Relaxed structures: β-In0.5Ga1.5O3/β-Al0.5In0.5GaO3 on β-In0.25Ga1.75O3(−201)

Each layer is strained to the substrate's lattice, and an alloy is one ordered cell. In a superlattice, the layers' middles were held while the interfaces relaxed.

A superlattice of the two layers (Al6Ga30In12O72), relaxed in r2SCAN:
120
Lattice="14.9957 0 0 0 3.086 0 5.9059 0 28.8382" pbc="T T T"
Ga 2.235 1.543 0.007
O 13.381 0 0.9
O 11.08 1.543 0.993
O 3.201 0 1.082
O 5.772 1.543 1.19
O 0.803 1.543 1.266
O 8.287 0 1.356
Ga 14.984 0 1.838
Ga 7.423 1.543 1.899
Ga 11.08 1.543 2.843
Ga 3.473 0 2.949
O 10.224 0 3.404
O 2.642 1.543 3.518
O 12.739 1.543 3.554
O 15.328 0 3.695
O 7.402 1.543 3.749
O 5.095 0 3.849
Al 1.27 1.543 4.738
In 8.544 0 4.762
In 13.44 0 4.768
Al 5.728 1.543 4.793
O 1.903 0 5.685
O 6.656 0 5.843
O 14.593 1.543 5.779
O 4.352 1.543 6.008
O 9.255 1.543 5.959
O 11.774 0 6.125
Ga 3.529 0 6.586
Ga 10.91 1.543 6.667
Ga 14.578 1.543 7.627
Ga 6.963 0 7.708
O 13.714 0 8.169
O 6.14 1.543 8.286
O 16.233 1.543 8.335
O 3.836 0 8.451
O 10.895 1.543 8.515
O 8.589 0 8.609
In 12.048 0 9.526
In 16.943 0 9.532
Al 4.764 1.543 9.501
Al 9.222 1.543 9.556
O 5.397 0 10.445
O 3.09 1.543 10.545
O 10.16 0 10.599
O 12.749 1.543 10.74
O 7.85 1.543 10.776
O 15.263 0 10.89
Ga 7.019 0 11.345
Ga 14.408 1.543 11.451
Ga 3.069 1.543 12.395
Ga 10.504 0 12.456
O 17.201 0 12.938
O 9.689 1.543 13.028
O 4.72 1.543 13.104
O 7.291 0 13.212
O 14.408 1.543 13.301
O 12.107 0 13.393
In 5.41 0 14.317
In 15.556 0 14.322
Ga 8.257 1.543 14.287
Al 12.731 1.543 14.342
O 8.899 0 15.301
O 13.654 0 15.391
O 6.506 1.543 15.363
O 16.246 1.543 15.536
O 11.358 1.543 15.572
O 3.746 0 15.675
Ga 10.539 0 16.163
Ga 17.905 1.543 16.253
Ga 6.541 1.543 17.206
Ga 13.952 0 17.25
O 5.696 0 17.767
O 13.15 1.543 17.844
O 8.193 1.543 17.919
O 10.767 0 18.032
O 15.575 0 18.148
O 17.959 1.543 18.097
In 8.87 0 19.133
Ga 11.717 1.543 19.115
In 4.065 0 19.151
Ga 16.204 1.543 19.168
O 12.345 0 20.131
O 17.164 0 20.243
O 9.961 1.543 20.189
O 4.733 1.543 20.38
O 14.776 1.543 20.444
O 7.227 0 20.519
Ga 13.965 0 21.029
Ga 6.389 1.543 21.097
Ga 10.009 1.543 22.035
Ga 17.428 0 22.103
O 9.172 0 22.613
O 16.618 1.543 22.688
O 11.665 1.543 22.753
O 14.229 0 22.889
O 6.437 1.543 22.943
O 19.048 0 23.001
In 7.528 0 23.999
In 12.333 0 23.981
Ga 15.19 1.543 23.964
Ga 19.677 1.543 24.018
O 15.819 0 24.984
O 13.435 1.543 25.035
O 5.631 0 25.101
O 8.205 1.543 25.213
O 18.244 1.543 25.289
O 10.702 0 25.365
Ga 17.442 0 25.882
Ga 9.857 1.543 25.926
Ga 13.489 1.543 26.879
Ga 5.859 0 26.97
O 12.652 0 27.457
O 15.148 1.543 27.596
O 20.036 1.543 27.56
O 17.74 0 27.741
O 7.499 0 27.831
O 9.892 1.543 27.769
In 10.988 0 28.816
In 15.838 0 28.81
Al 18.663 1.543 28.79
